Relaxed structures from a DFT study of the ligand transfer O* + Hhfac → O-H* + hfac*, which hands hfac to a top In atom (originally bonded to 5 O) on bare bixbyite In2O3(111)

They can include metastable forms and reference structures, such as a clean host or a free molecule. Learned potentials proposed many of the starting structures, and made any amorphous part.

A slab (C5F6H2In48O74), relaxed in r2SCAN+rVV10 with the first 40 atoms held:
135
Lattice="14.3236 0 0 -7.1618 12.4046 0 0 0 27.5" pbc="T T F"
O -0.072 6.263 6
O 1.769 9.211 6
O -1.705 9.331 6
O 3.417 6.011 6.369
O -3.668 6.436 6.37
O 0.243 12.359 6.369
O 10.505 0.03 6.508
O 8.788 2.981 6.468
O 1.933 3.287 6.508
O 5.347 3.3 6.468
O 7.343 6.12 6.468
O 9.039 9.083 6.508
In -0.003 8.268 6.784
In 6.966 1.944 6.857
In 9.152 5.06 6.857
In 5.36 5.396 6.857
In -1.804 5.543 6.966
In 3.259 8.071 6.965
In -1.463 11.191 6.966
In 10.611 2.016 7.104
In 3.6 2.203 7.105
In 1.517 5.307 7.093
In 7.267 8.181 7.105
In -3.327 8.433 7.094
In 1.802 11.065 7.093
In 0.326 2.225 7.333
In -5.4 11.005 7.333
In 5.066 11.575 7.333
O 1.904 0.682 7.372
O 12.775 1.308 7.37
O 6.798 10.41 7.373
O 5.116 0.781 7.595
O 11.085 4.04 7.595
O 5.277 7.579 7.595
O -0.346 4.232 7.854
O 3.665 9.989 7.854
O -3.326 10.585 7.854
O 1.596 7.308 8.069
O -1.633 7.364 8.07
O 0.03 10.133 8.069
O 7.208 2.198 8.973
O 5.451 5.049 8.963
O 8.804 5.145 8.958
O 10.513 1.813 9.236
O 3.486 2.389 9.242
O 7.486 8.201 9.234
O 1.933 4.865 9.373
O -3.917 8.283 9.354
O 1.971 11.646 9.376
O 0.307 1.991 9.462
O -5.602 11.135 9.462
O 5.278 11.68 9.466
In 10.536 3.992 9.742
In 2.045 0.825 9.811
In 5.356 1.293 9.791
In 12.581 1.359 9.832
In 5.6 7.125 9.757
In 6.847 10.216 9.827
In -0.001 4.134 9.972
In 7.151 4.135 9.985
In -3.59 10.323 9.959
In 3.577 10.338 9.974
In 1.739 6.91 10.115
In -2.048 7.437 10.112
In 0.302 10.458 10.124
In 8.714 1.141 10.208
In 3.793 4.282 10.206
In 8.971 6.974 10.186
O -0.31 6.278 10.485
O 1.886 8.992 10.474
O -1.576 9.525 10.467
O -1.935 3.401 10.578
O 5.176 9.029 10.582
O -3.257 12.365 10.552
O 10.849 5.882 10.711
O 3.8 6.456 10.716
O 6.85 0.084 10.779
O 5.512 3.131 11.041
O 8.878 3.223 10.983
O 7.109 6.071 10.984
O 1.604 0.895 11.851
O 12.724 0.959 11.879
O 7.122 10.54 11.875
O 0.349 4.032 12.091
O -3.86 10.062 12.064
O 3.486 10.699 12.094
O 9.201 7.488 12.347
O 9.067 0.734 12.393
O 3.208 4.254 12.376
O 0.359 10.232 12.519
In -0.32 6.04 12.62
O 1.544 6.969 12.579
O -1.906 7.578 12.573
In 2.096 9.101 12.612
In -1.787 9.649 12.601
In 10.739 6.094 12.841
In -3.849 12.218 12.792
In -1.487 2.961 12.855
In 3.692 6.286 12.85
In 5.358 9.61 12.857
In -0.01 12.369 12.93
In 11.08 0.19 13.005
In 1.796 2.711 12.979
In 8.615 9.481 12.98
In 9.115 2.926 13.051
In 5.075 3.308 13.148
In 7.364 6.339 13.084
In -7.156 12.399 13.159
O 7.047 2.289 13.414
O -1.931 4.98 13.431
O -1.9 11.573 13.361
O 3.662 1.795 13.488
O 9.002 4.987 13.482
O 5.523 5.361 13.45
O 3.809 8.264 13.453
O 10.973 2.251 13.629
O 6.918 8.322 13.582
O -5.449 11.341 13.934
O 0.08 1.994 13.952
O 5.403 11.455 13.956
H 6.919 2.165 14.381
O 7.136 0.291 15.183
O 5.518 2.77 15.421
F -0.24 10.072 15.378
F 3.007 3.539 15.651
C -1.031 12.286 15.837
C 4.761 1.937 15.969
F -2.232 10.225 16.206
C -1.014 10.79 16.22
C 5.033 0.601 16.295
F 2.407 1.56 16.31
C 3.375 2.469 16.401
H 4.265 0.052 16.82
F -0.507 10.635 17.451
F 3.433 2.892 17.674

A slab (C5F6H2In48O74), relaxed in r2SCAN+rVV10 with the first 40 atoms held:
135
Lattice="14.3236 0 0 -7.1618 12.4046 0 0 0 27.5" pbc="T T F"
O -0.072 6.263 6
O 1.769 9.211 6
O -1.705 9.331 6
O 3.417 6.011 6.369
O -3.668 6.436 6.37
O 0.243 12.359 6.369
O 10.505 0.03 6.508
O 8.788 2.981 6.468
O 1.933 3.287 6.508
O 5.347 3.3 6.468
O 7.343 6.12 6.468
O 9.039 9.083 6.508
In -0.003 8.268 6.784
In 6.966 1.944 6.857
In 9.152 5.06 6.857
In 5.36 5.396 6.857
In -1.804 5.543 6.966
In 3.259 8.071 6.965
In -1.463 11.191 6.966
In 10.611 2.016 7.104
In 3.6 2.203 7.105
In 1.517 5.307 7.093
In 7.267 8.181 7.105
In -3.327 8.433 7.094
In 1.802 11.065 7.093
In 0.326 2.225 7.333
In -5.4 11.005 7.333
In 5.066 11.575 7.333
O 1.904 0.682 7.372
O 12.775 1.308 7.37
O 6.798 10.41 7.373
O 5.116 0.781 7.595
O 11.085 4.04 7.595
O 5.277 7.579 7.595
O -0.346 4.232 7.854
O 3.665 9.989 7.854
O -3.326 10.585 7.854
O 1.596 7.308 8.069
O -1.633 7.364 8.07
O 0.03 10.133 8.069
O 7.219 2.196 8.956
O 5.446 5.05 8.961
O 8.804 5.149 8.953
O 10.518 1.812 9.232
O 3.473 2.386 9.236
O 7.485 8.203 9.233
O 1.931 4.867 9.373
O -3.915 8.301 9.366
O 1.976 11.643 9.364
O 0.312 1.989 9.469
O -5.597 11.143 9.469
O 5.281 11.681 9.467
In 5.35 1.284 9.749
In 2.047 0.828 9.829
In 12.583 1.36 9.826
In 10.528 3.986 9.751
In 5.589 7.121 9.765
In 6.849 10.217 9.826
In -0.004 4.139 9.974
In 7.16 4.134 9.965
In -3.584 10.336 9.975
In 3.577 10.338 9.973
In 1.745 6.905 10.129
In -2.05 7.443 10.116
In 0.307 10.451 10.116
In 8.717 1.141 10.188
In 3.789 4.284 10.205
In 8.967 6.979 10.179
O -0.315 6.281 10.481
O 1.876 8.994 10.481
O -1.571 9.532 10.484
O -1.935 3.398 10.57
O 5.179 9.032 10.573
O -3.252 12.378 10.587
O 6.829 0.06 10.709
O 10.843 5.887 10.696
O 3.802 6.443 10.753
O 5.518 3.103 10.979
O 8.865 3.217 10.984
O 7.102 6.068 10.976
O 1.643 0.913 11.887
O 12.732 0.963 11.879
O 7.127 10.545 11.876
O 0.337 4.037 12.095
O -3.843 10.086 12.097
O 3.49 10.69 12.088
O 9.047 0.687 12.341
O 9.194 7.488 12.339
O 3.252 4.196 12.361
In -0.344 6.044 12.619
O 1.536 6.955 12.576
O -1.917 7.585 12.587
In 2.093 9.093 12.617
In -1.766 9.663 12.618
O 0.359 10.259 12.583
In 7.062 0.071 12.838
In -1.528 2.956 12.847
In 10.701 6.064 12.825
In 3.682 6.239 12.919
In 5.353 9.607 12.85
In -3.843 12.23 12.855
In 11.062 0.193 12.978
In 1.791 2.736 12.978
In 8.615 9.48 12.979
In 8.964 2.867 13.084
In 5.194 3.191 13.068
In 7.351 6.325 13.075
In 14.321 0 13.163
O -1.975 4.965 13.385
O 3.819 8.252 13.427
O -1.886 11.591 13.437
O 6.985 2.127 13.47
O 8.964 4.963 13.473
O 5.555 5.275 13.471
O 3.657 1.828 13.647
O 10.902 2.246 13.586
O 6.916 8.315 13.579
O 5.392 11.463 13.947
O 0.07 2.008 13.963
O -5.465 11.341 13.95
F 0.05 5.301 15.18
O 3.263 5.654 15.239
H 4.544 4.55 15.39
O 4.756 3.595 15.624
C 2.332 4.965 15.714
C 3.639 2.965 15.901
F 1.148 7.011 15.935
F 4.967 1.003 16.021
C 2.406 3.586 15.98
C 1.02 5.695 16.047
F 2.813 0.777 16.217
H 1.543 3.027 16.315
C 3.852 1.565 16.463
F 0.595 5.401 17.275
F 3.964 1.694 17.806

A slab (C5F6H2In48O74), relaxed in r2SCAN+rVV10 with the first 40 atoms held:
135
Lattice="14.3236 0 0 -7.1618 12.4046 0 0 0 27.5" pbc="T T F"
O -0.072 6.263 6
O 1.769 9.211 6
O -1.705 9.331 6
O 3.417 6.011 6.369
O -3.668 6.436 6.37
O 0.243 12.359 6.369
O 10.505 0.03 6.508
O 8.788 2.981 6.468
O 1.933 3.287 6.508
O 5.347 3.3 6.468
O 7.343 6.12 6.468
O 9.039 9.083 6.508
In -0.003 8.268 6.784
In 6.966 1.944 6.857
In 9.152 5.06 6.857
In 5.36 5.396 6.857
In -1.804 5.543 6.966
In 3.259 8.071 6.965
In -1.463 11.191 6.966
In 10.611 2.016 7.104
In 3.6 2.203 7.105
In 1.517 5.307 7.093
In 7.267 8.181 7.105
In -3.327 8.433 7.094
In 1.802 11.065 7.093
In 0.326 2.225 7.333
In -5.4 11.005 7.333
In 5.066 11.575 7.333
O 1.904 0.682 7.372
O 12.775 1.308 7.37
O 6.798 10.41 7.373
O 5.116 0.781 7.595
O 11.085 4.04 7.595
O 5.277 7.579 7.595
O -0.346 4.232 7.854
O 3.665 9.989 7.854
O -3.326 10.585 7.854
O 1.596 7.308 8.069
O -1.633 7.364 8.07
O 0.03 10.133 8.069
O 7.219 2.199 8.956
O 5.45 5.051 8.959
O 8.806 5.149 8.956
O 10.519 1.814 9.234
O 3.469 2.385 9.233
O 7.485 8.205 9.235
O 1.932 4.868 9.372
O -3.916 8.297 9.369
O 1.978 11.646 9.368
O 0.309 1.988 9.469
O -5.598 11.138 9.468
O 5.28 11.678 9.469
In 2.045 0.824 9.828
In 5.347 1.289 9.751
In 12.582 1.36 9.829
In 10.529 3.988 9.754
In 5.599 7.123 9.758
In 6.849 10.217 9.829
In -0.002 4.135 9.977
In 7.159 4.132 9.972
In -3.583 10.336 9.974
In 3.578 10.338 9.969
In 1.736 6.905 10.126
In -2.051 7.441 10.119
In 0.303 10.457 10.116
In 8.716 1.145 10.188
In 3.792 4.279 10.194
In 8.97 6.977 10.186
O -0.323 6.272 10.478
O 1.881 9 10.463
O -1.571 9.531 10.482
O -1.934 3.398 10.577
O 5.175 9.027 10.59
O -3.253 12.376 10.578
O 6.828 0.067 10.706
O 10.842 5.885 10.709
O 3.809 6.453 10.734
O 5.516 3.107 10.985
O 8.866 3.216 10.989
O 7.108 6.071 10.978
O 1.625 0.897 11.879
O 12.718 0.956 11.88
O 7.122 10.546 11.878
O 0.341 4.038 12.104
O -3.843 10.086 12.096
O 3.492 10.671 12.099
O 9.042 0.683 12.346
O 3.231 4.204 12.342
O 9.197 7.487 12.354
O 1.548 6.966 12.516
In -0.342 6.038 12.62
O -1.906 7.583 12.584
In 2.082 9.095 12.591
In -1.769 9.666 12.619
O 0.358 10.266 12.562
In 7.049 0.086 12.834
In 10.712 6.065 12.84
In -1.53 2.957 12.853
In 3.702 6.217 12.865
In 5.349 9.612 12.852
In -3.842 12.236 12.854
In 11.055 0.194 12.982
In 1.797 2.717 12.981
In 8.615 9.481 12.977
In 8.958 2.87 13.09
In 5.166 3.194 13.086
In 7.353 6.318 13.078
In 7.156 12.403 13.164
O -1.962 4.964 13.416
O 5.547 5.269 13.442
O -1.884 11.593 13.433
O 6.978 2.14 13.482
O 8.968 4.965 13.481
O 3.789 8.238 13.504
O 3.66 1.824 13.588
O 10.896 2.246 13.59
O 6.901 8.313 13.561
O 0.063 2.002 13.95
O -5.467 11.337 13.95
O 5.381 11.459 13.953
H 1.363 5.959 15.06
O 2.872 6.156 15.188
O 0.393 6.279 15.172
F -0.953 9.286 15.26
C 2.914 7.326 15.643
C 0.525 7.489 15.668
F 5.279 7.193 15.795
F -1.829 7.378 15.817
C 1.728 8.089 15.889
C -0.79 8.174 16.021
F 4.381 9.147 16.125
C 4.225 7.831 16.264
H 1.784 9.069 16.342
F -0.784 8.57 17.294
F 4.132 7.572 17.591
